Relaxed structures: monolayer PtTe2 on Cd(0001)

The learned potential PET-MAD placed the sheet on the contact. DFT then relaxed the sheet and the contact's outer planes.

The sheet on a slab of the contact (Cd28Pt4Te8), relaxed in r2SCAN+rVV10:
40
Lattice="7.9172 0 0 -3.9586 6.8565 0 0 0 28.4788" pbc="T T F"
Cd 4.524 0.653 6.989
Cd -0.566 1.632 6.989
Cd 2.262 2.612 6.989
Cd 5.09 3.591 6.989
Cd 0 4.571 6.989
Cd 2.828 5.55 6.989
Cd -2.262 6.53 6.989
Cd 0 0 9.799
Cd 2.828 0.979 9.799
Cd 5.655 1.959 9.799
Cd 0.565 2.938 9.799
Cd 3.393 3.918 9.799
Cd -1.697 4.897 9.799
Cd 1.131 5.877 9.799
Cd 4.524 0.653 12.651
Cd -0.566 1.632 12.651
Cd 2.262 2.612 12.651
Cd 5.09 3.591 12.651
Cd 0 4.571 12.651
Cd 2.828 5.55 12.651
Cd -2.262 6.53 12.651
Cd 2.83 0.975 15.437
Cd 5.655 1.963 15.453
Cd 0.57 2.937 15.481
Cd 1.139 5.876 15.458
Cd 3.411 3.906 15.642
Cd -1.689 4.916 15.637
Cd 3.945 6.85 15.643
Te 4.576 0.6 18.632
Te 0.595 0.589 18.662
Te -1.362 4.049 18.659
Te 2.612 4.017 18.664
Pt 2.599 1.734 20.053
Pt 6.545 1.742 20.056
Pt 0.62 5.179 20.055
Pt 4.574 5.169 20.079
Te 0.616 2.885 21.468
Te 4.569 2.873 21.474
Te -1.352 6.315 21.474
Te 2.588 6.322 21.476

The sheet on a slab of the contact (Cd35Pt4Te8), relaxed in r2SCAN+rVV10:
47
Lattice="7.9172 0 0 -3.9586 6.8565 0 0 0 31.2704" pbc="T T F"
Cd 0 0 7.139
Cd 2.828 0.979 7.139
Cd 5.655 1.959 7.139
Cd 0.565 2.938 7.139
Cd 3.393 3.918 7.139
Cd -1.697 4.897 7.139
Cd 1.131 5.877 7.139
Cd 4.524 0.653 9.906
Cd -0.566 1.632 9.906
Cd 2.262 2.612 9.906
Cd 5.09 3.591 9.906
Cd 0 4.571 9.906
Cd 2.828 5.55 9.906
Cd -2.262 6.53 9.906
Cd 0 0 12.623
Cd 2.828 0.979 12.623
Cd 5.655 1.959 12.623
Cd 0.565 2.938 12.623
Cd 3.393 3.918 12.623
Cd -1.697 4.897 12.623
Cd 1.131 5.877 12.623
Cd 4.524 0.653 15.38
Cd -0.566 1.632 15.38
Cd 2.262 2.612 15.38
Cd 5.09 3.591 15.38
Cd 0 4.571 15.38
Cd 2.828 5.55 15.38
Cd -2.262 6.53 15.38
Cd 2.827 0.975 18.143
Cd 5.652 1.962 18.153
Cd 0.566 2.937 18.212
Cd 1.135 5.877 18.161
Cd 3.406 3.908 18.37
Cd -1.694 4.914 18.368
Cd 3.944 6.85 18.373
Te 0.569 0.601 21.387
Te 4.548 0.609 21.355
Te 2.582 4.027 21.388
Te -1.388 4.057 21.384
Pt 2.573 1.745 22.78
Pt 6.518 1.75 22.781
Pt 0.591 5.189 22.781
Pt 4.547 5.18 22.803
Te 0.588 2.895 24.195
Te 4.545 2.884 24.2
Te -1.382 6.326 24.2
Te 2.56 6.33 24.201
